Relaxed crystal structures

Sr7Pb3N2 (Cmmm), relaxed in r2SCAN:
{"group": "Cmmm", "cell": {"a": 5.215, "b": 25.679, "c": 5.307}, "sites": [["Sr", "2a", 0, 0, 0], ["Sr", "4i", 0, 0.1988, 0], ["Sr", "4i", 0, 0.4024, 0], ["Sr", "4j", 0, 0.096, 0.5], ["Pb", "2c", 0.5, 0, 0.5], ["Pb", "4j", 0, 0.2914, 0.5], ["N", "4i", 0, 0.1043, 0]]}

Sr7Pb3N2 (I4/mmm), relaxed in r2SCAN:
{"group": "I4/mmm", "cell": {"a": 5.262, "c": 27.283}, "sites": [["Sr", "2a", 0, 0, 0], ["Sr", "8g", 0, 0.5, 0.0929], ["Sr", "4e", 0, 0, 0.1914], ["Pb", "2b", 0, 0, 0.5], ["Pb", "4e", 0, 0, 0.3195], ["N", "4e", 0, 0, 0.0986]]}

Ti2BN (Cmcm), relaxed in r2SCAN:
{"group": "Cmcm", "cell": {"a": 3.137, "b": 17.101, "c": 3.01}, "sites": [["Ti", "4c", 0, 0.072, 0.25], ["Ti", "4c", 0, 0.3078, 0.25], ["B", "4c", 0, 0.4721, 0.25], ["N", "4c", 0, 0.1891, 0.25]]}

AlSiCN (Pmn21), relaxed in r2SCAN:
{"group": "Pmn2_1", "cell": {"a": 3.087, "b": 5.347, "c": 5.037}, "sites": [["Si", "2a", 0, 0.0824, 0], ["C", "2a", 0, 0.0714, 0.3709], ["Al", "2a", 0, 0.4166, 0.5126], ["N", "2a", 0, 0.4063, 0.8954]]}

Sc(NH3)Cl3 (P-1), relaxed in r2SCAN:
{"group": "P-1", "cell": {"a": 7.051, "b": 9.213, "c": 9.283, "alpha": 72.69, "beta": 77.6, "gamma": 80.2}, "sites": [["Sc", "2i", 0.0815, 0.1947, 0.4387], ["Sc", "2i", 0.3992, 0.3087, 0.0516], ["N", "2i", 0.2806, 0.2924, 0.5358], ["N", "2i", 0.304, 0.7949, 0.0403], ["H", "2i", 0.1924, 0.7682, 0.0027], ["H", "2i", 0.2614, 0.4093, 0.5027], ["H", "2i", 0.256, 0.2615, 0.6528], ["H", "2i", 0.2729, 0.7604, 0.1573], ["H", "2i", 0.2928, 0.9117, 0.0107], ["H", "2i", 0.4252, 0.2609, 0.5028], ["Cl", "2i", 0.0906, 0.4137, 0.202], ["Cl", "2i", 0.104, 0.9588, 0.6582], ["Cl", "2i", 0.2029, 0.6827, 0.434], ["Cl", "2i", 0.2367, 0.1876, 0.9261], ["Cl", "2i", 0.3973, 0.0897, 0.288], ["Cl", "2i", 0.4164, 0.5461, 0.8346]]}
